Relaxed structures: Ag(111) on YF3(001) (β-YF3 structure)

The metal film is strained to fit the substrate, and the learned potential PET-MAD placed it. DFT then relaxed the substrate's upper half and the film's two nearest planes, with the rest of the film rigid.

The substrate's slab alone (48 F and 16 Y atoms), relaxed in r2SCAN+rVV10:
64
Lattice="6.3644 6.8384 0 -6.3644 6.8384 0 0 0 28.5813" pbc="T T F"
F 2.521 3.185 5.501
F -3.842 7.071 5.5
F 2.522 7.071 5.5
F 2.521 10.023 5.501
F 0.271 5.128 6.167
F 0.271 11.967 6.167
Y -2.383 8.547 6.3
Y 3.981 8.547 6.3
Y -3.988 5.128 6.665
Y 2.376 5.128 6.665
F -0.283 1.709 6.825
F -0.283 8.548 6.825
F -2.026 3.858 6.897
F -2.026 6.398 6.897
F 4.338 6.398 6.897
F -2.026 10.697 6.897
F 1.156 3.779 8.04
F -5.208 6.478 8.039
F 1.156 6.478 8.039
F 1.156 10.618 8.04
Y -0.738 5.129 8.245
F -3.347 8.548 8.199
F 3.018 8.548 8.199
Y -0.738 11.967 8.245
Y 0.832 1.71 8.853
Y 0.832 8.548 8.853
F -3.043 5.129 8.955
F 3.321 5.129 8.955
F -1.056 2.987 9.094
F -1.056 7.271 9.094
F 5.308 7.271 9.094
F -1.056 9.825 9.094
F 2.146 2.99 10.251
F -4.218 7.268 10.251
F 2.146 7.268 10.251
F 2.146 9.828 10.251
F 0.238 5.129 10.382
F 0.238 11.967 10.382
Y -2.376 8.548 10.508
Y 3.988 8.548 10.508
F -0.163 1.709 11.141
Y -3.9 5.129 11.101
Y 2.464 5.129 11.101
F -0.163 8.548 11.141
F -1.998 3.786 11.297
F -1.998 6.471 11.297
F 4.366 6.471 11.297
F -1.998 10.625 11.297
F 1.178 3.856 12.461
F -5.187 6.401 12.461
F 1.178 6.401 12.461
F -3.46 8.548 12.525
F 2.905 8.548 12.525
F 1.178 10.694 12.461
Y -0.783 5.129 12.679
Y -0.783 11.967 12.679
Y 0.797 1.709 13.042
Y 0.797 8.548 13.042
F -2.886 5.129 13.181
F 3.479 5.129 13.181
F -0.657 3.186 13.842
F -0.657 7.071 13.842
F 5.708 7.071 13.842
F -0.657 10.024 13.842

The strained film alone (48 Ag atoms), relaxed in r2SCAN+rVV10:
48
Lattice="6.3644 6.8384 0 -6.3644 6.8384 0 0 0 28.5813" pbc="T T F"
Ag 1.065 1.808 16.129
Ag -1.587 2.378 16.129
Ag 3.186 4.088 16.129
Ag 0.534 4.658 16.129
Ag -2.118 5.227 16.129
Ag -4.769 5.797 16.129
Ag 5.308 6.367 16.129
Ag 2.656 6.937 16.129
Ag 0.004 7.507 16.129
Ag -2.648 8.077 16.129
Ag 2.125 9.786 16.129
Ag -0.527 10.356 16.129
Ag -0.091 3.138 18.442
Ag -2.743 3.708 18.442
Ag 2.031 5.417 18.442
Ag -0.621 5.987 18.442
Ag -3.273 6.557 18.442
Ag -5.925 7.127 18.442
Ag 4.152 7.697 18.442
Ag 1.5 8.267 18.442
Ag -1.152 8.837 18.442
Ag -3.803 9.406 18.442
Ag 0.97 11.116 18.442
Ag -1.682 11.686 18.442
Ag -0.717 1.632 20.742
Ag 1.404 3.911 20.742
Ag -1.247 4.481 20.742
Ag -3.899 5.051 20.742
Ag 3.526 6.191 20.742
Ag 0.874 6.761 20.742
Ag -1.778 7.331 20.742
Ag -4.43 7.901 20.742
Ag 2.995 9.04 20.742
Ag 0.344 9.61 20.742
Ag -2.308 10.18 20.742
Ag -0.187 12.459 20.742
Ag 0.874 2.202 23.095
Ag -1.778 2.772 23.095
Ag 2.995 4.481 23.095
Ag 0.344 5.051 23.095
Ag -2.308 5.621 23.095
Ag -4.96 6.191 23.095
Ag 5.117 6.761 23.095
Ag 2.465 7.331 23.095
Ag -0.187 7.9 23.095
Ag -2.839 8.47 23.095
Ag 1.935 10.18 23.095
Ag -0.717 10.75 23.095
